Relaxed crystal structures

La2SnO5 (P63/mmc), relaxed in r2SCAN+rVV10:
{"group": "P6_3/mmc", "cell": {"a": 3.782, "c": 21.727}, "sites": [["La", "4e", 0, 0, 0.0975], ["Sn", "2c", "1/3", "2/3", 0.25], ["O", "2b", 0, 0, 0.25], ["O", "4f", "1/3", "2/3", 0.1613], ["O", "4f", "1/3", "2/3", 0.5638]]}

La2SnO5 (Pnma), relaxed in r2SCAN+rVV10:
{"group": "Pnma", "cell": {"a": 11.143, "b": 3.966, "c": 11.75}, "sites": [["La", "4c", 0.1044, 0.25, 0.2207], ["La", "4c", 0.131, 0.25, 0.5655], ["Sn", "4c", 0.1829, 0.25, 0.882], ["O", "4c", 0.4937, 0.25, 0.1007], ["O", "4c", 0.2278, 0.25, 0.0457], ["O", "4c", 0.2677, 0.25, 0.7314], ["O", "4c", 0.516, 0.25, 0.6679], ["O", "4c", 0.2616, 0.25, 0.3854]]}

La2SnO5 (P21/c), relaxed in r2SCAN+rVV10:
{"group": "P2_1/c", "cell": {"a": 9.299, "b": 5.89, "c": 8.162, "beta": 101.41}, "sites": [["La", "4e", 0.3209, 0.7477, 0.4645], ["La", "4e", 0.0363, 0.2555, 0.3759], ["Sn", "4e", 0.3474, 0.2544, 0.2119], ["O", "4e", 0.0776, 0.6493, 0.4001], ["O", "4e", 0.1739, 0.4626, 0.1201], ["O", "4e", 0.2217, -0.0221, 0.2307], ["O", "4e", 0.4668, 0.557, 0.2124], ["O", "4e", 0.3551, 0.329, 0.4647]]}

La2SnO5 (Pna21), relaxed in r2SCAN+rVV10:
{"group": "Pna2_1", "cell": {"a": 7.465, "b": 10.781, "c": 5.682}, "sites": [["La", "4a", 0.3214, 0.9218, 0.7677], ["La", "4a", 0.0068, 0.2277, 0.75], ["Sn", "4a", 0.1807, 0.064, 0.2577], ["O", "4a", 0.9604, 0.0185, 0.0399], ["O", "4a", 0.301, 0.1347, -0.0411], ["O", "4a", 0.3912, 0.0754, 0.4828], ["O", "4a", 0.0497, 0.2204, 0.3277], ["O", "4a", 0.2653, 0.8819, 0.1893]]}

La2SnO5 (C2/c), relaxed in r2SCAN+rVV10:
{"group": "C2/c", "cell": {"a": 13.308, "b": 5.8, "c": 5.766, "beta": 92.29}, "sites": [["La", "8f", 0.0921, 0.7333, 0.0206], ["Sn", "4c", 0.25, 0.25, 0], ["O", "8f", 0.281, -0.0304, 0.222], ["O", "8f", 0.1028, 0.1453, -0.0357], ["O", "4e", 0, 0.4801, 0.25]]}

La2SnO5 (P21/c), relaxed in r2SCAN+rVV10:
{"group": "P2_1/c", "cell": {"a": 9.192, "b": 11.971, "c": 8.188, "beta": 101.45}, "sites": [["Sn", "2a", 0, 0, 0], ["Sn", "2c", 0, 0, 0.5], ["Sn", "4e", 0.3067, 0.2543, 0.0787], ["La", "4e", 0.0222, 0.7525, 0.2523], ["La", "4e", 0.62, 0.248, 0.4204], ["La", "4e", 0.3149, 0.9975, 0.318], ["La", "4e", 0.3237, 1.0066, 0.8464], ["O", "4e", 0.1797, 0.1073, 0.0721], ["O", "4e", 0.1079, 0.3432, 1.0055], ["O", "4e", 0.1323, 0.8696, 0.9721], ["O", "4e", 0.1916, 0.9152, 0.5902], ["O", "4e", 0.4848, 0.1567, 0.1716], ["O", "4e", 0.433, 0.3913, 0.0508], ["O", "4e", 0.0207, 0.9631, 0.2551], ["O", "4e", 0.2879, 0.2875, 0.3238], ["O", "4e", 0.2627, 0.8026, 0.3041], ["O", "4e", 0.5704, 0.0644, 0.891]]}

La2SnO5 (P-3m1), relaxed in r2SCAN+rVV10:
{"group": "P-3m1", "cell": {"a": 7.668, "c": 18.986}, "sites": [["Sn", "1a", 0, 0, 0], ["La", "3e", 0.5, 0, 0], ["La", "2d", "2/3", "1/3", 0.1619], ["Sn", "6i", 0.1621, 0.8379, 0.1598], ["La", "2d", "1/3", "2/3", 0.3104], ["La", "6i", 0.8316, 0.1684, 0.3265], ["Sn", "1b", 0, 0, 0.5], ["La", "3f", 0.5, 0, 0.5], ["O", "2d", "2/3", "1/3", 0.0394], ["O", "6i", 0.139, 0.861, 0.0523], ["O", "6i", 0.4649, 0.5351, 0.1427], ["O", "6i", 0.8576, 0.1424, 0.175], ["O", "6i", 0.1632, 0.8368, 0.2708], ["O", "2d", "2/3", "1/3", 0.2864], ["O", "6i", 0.4856, 0.5144, 0.3789], ["O", "6i", 0.8572, 0.1428, 0.4503]]}

La2SnO5 (P-1), relaxed in r2SCAN+rVV10:
{"group": "P-1", "cell": {"a": 9.746, "b": 6.119, "c": 7.917, "alpha": 90.08, "beta": 101.74, "gamma": 92.96}, "sites": [["Sn", "2i", 0.1485, 0.1348, 0.0337], ["Sn", "2i", 0.1499, 0.1322, 0.5429], ["La", "2i", 0.1853, 0.6787, 0.2987], ["La", "2i", 0.2089, 0.6601, 0.7993], ["La", "2i", 0.4374, 0.2579, 0.3589], ["La", "2i", 0.4554, 0.2377, 0.8617], ["O", "2i", 0.1878, 1.0701, 0.2974], ["O", "2i", 0.1327, 0.2426, 0.7842], ["O", "2i", -0.0602, 0.1893, 0.017], ["O", "2i", -0.0579, 0.1917, 0.455], ["O", "2i", 0.2459, 0.4324, 0.0953], ["O", "2i", 0.2476, 0.4284, 0.5306], ["O", "2i", 0.3356, 0.9773, 0.0421], ["O", "2i", 0.3328, 0.9722, 0.6314], ["O", "2i", 0.4317, 0.6705, 0.3661], ["O", "2i", 0.4429, 0.6222, 0.8534]]}

La2SnO5 (Pccn), relaxed in r2SCAN+rVV10:
{"group": "Pccn", "cell": {"a": 13.23, "b": 5.854, "c": 5.704}, "sites": [["La", "8e", 0.8417, 0.4842, 0.0082], ["Sn", "4a", 0, 0, 0], ["O", "8e", 0.0317, 0.7404, 0.2401], ["O", "8e", 0.8517, 0.8956, 0.9958], ["O", "4d", 0.75, 0.25, 0.2558]]}
